Relaxed structures: P-6m2 MoP(10-10) on 4H SiC(10-10)

3 cells of MoP(10-10) on 1 of SiC(10-10), with [0001] along [1-210]; the film is strained by +3.9% and −3.3% in the plane and +0.6% along its normal. The learned potential PET-MAD placed the film on the substrate, for up to three pairs of terminations. DFT then relaxed up to 6 Å on each side of the interface, with the rest of the substrate held and the rest of the film rigid, and the same atoms of each slab alone.

The interface (28 C, 15 Mo, 15 P and 28 Si atoms), relaxed in r2SCAN+rVV10:
86
Lattice="3.074 0 0 0 10.0628 0 0 0 44.8" pbc="T T F"
C 1.536 0.694 6.93
Si 1.536 2.399 6.992
C 3.072 3.258 7.549
Si 3.072 9.985 7.539
Si 3.072 5.066 7.845
C 3.071 8.194 7.776
Si 1.535 7.62 8.511
C 1.536 5.689 8.583
C 3.073 0.627 9.457
Si 0 2.467 9.492
Si 1.536 0.002 10.328
C 1.536 3.169 10.315
Si 1.537 5.047 10.387
C 1.536 8.179 10.364
C 3.073 5.664 11.232
Si 0 7.579 11.226
C 1.537 0.625 12.121
Si 1.537 2.516 12.121
Si 0 0.001 13.009
C 0 3.147 13.009
Si 0 5.033 13.009
C 0 8.178 13.009
C 1.537 5.656 13.896
Si 1.537 7.548 13.896
C 0 0.625 14.784
Si 0 2.516 14.784
Si 1.537 0.001 15.671
C 1.537 3.147 15.671
Si 1.537 5.033 15.671
C 1.537 8.178 15.671
C 0 5.656 16.558
Si 0 7.548 16.558
C 1.537 0.625 17.446
Si 1.537 2.516 17.446
Si 0 0.001 18.333
C 0 3.147 18.333
Si 0 5.033 18.333
C 0 8.178 18.333
C 1.537 5.656 19.22
Si 1.537 7.548 19.22
C 0 0.636 20.119
Si 0 2.525 20.143
Si 1.537 0.016 21.001
Si 1.537 5.033 20.991
C 1.537 8.196 20.961
C 1.537 3.147 21.063
C 0 5.666 21.841
Si 0 7.548 21.817
C 1.537 0.656 22.811
Si 1.537 2.539 22.887
C 0 8.185 23.537
Si 0 5.09 23.631
Si 0 10.017 23.619
C 0 3.205 23.771
C 1.537 5.673 24.477
Si 1.537 7.565 24.465
P 0 3.163 25.64
P 0 0.165 25.872
P 0.001 6.843 26.309
Mo 1.537 4.97 26.751
Mo 1.537 1.77 26.936
Mo 1.538 8.54 27.004
P 0 5.037 28.682
P 0 1.762 28.806
P 0 8.48 28.873
Mo 1.537 0.102 29.728
Mo 1.537 3.421 29.693
Mo 1.537 6.738 29.678
P 0 0.066 31.581
P 0 3.42 31.581
P 0 6.774 31.581
Mo 1.538 1.743 32.505
Mo 1.538 5.097 32.505
Mo 1.538 8.451 32.505
P 3.072 1.744 34.391
P 3.072 5.098 34.391
P 3.072 8.452 34.391
Mo 1.537 0.065 35.316
Mo 1.537 3.419 35.316
Mo 1.537 6.773 35.316
P 0.001 0.062 37.238
P 0.001 3.416 37.238
P 0.001 6.771 37.238
Mo 1.538 1.74 37.914
Mo 1.538 5.094 37.914
Mo 1.538 8.448 37.914

The strained slab of P-6m2 MoP(10-10) alone (15 Mo and 15 P atoms), relaxed in r2SCAN+rVV10:
30
Lattice="3.074 0 0 0 10.0628 0 0 0 25.6" pbc="T T F"
P 0 0.064 6.782
P 0 3.418 6.782
P 0 6.773 6.782
Mo 1.538 1.741 7.798
Mo 1.538 5.095 7.798
Mo 1.538 8.45 7.798
P 0 1.741 9.65
P 0 5.095 9.65
P 0 8.45 9.65
Mo 1.537 0.064 10.564
Mo 1.537 3.418 10.564
Mo 1.537 6.773 10.564
P 0 0.064 12.44
P 0 3.418 12.44
P 0 6.773 12.44
Mo 1.538 1.741 13.365
Mo 1.538 5.095 13.365
Mo 1.538 8.45 13.365
P 3.072 1.742 15.251
P 3.072 5.096 15.251
P 3.072 8.45 15.251
Mo 1.537 0.063 16.175
Mo 1.537 3.417 16.175
Mo 1.537 6.772 16.175
P 0.001 0.06 18.098
P 0.001 3.415 18.098
P 0.001 6.769 18.098
Mo 1.538 1.738 18.773
Mo 1.538 5.093 18.773
Mo 1.538 8.447 18.773
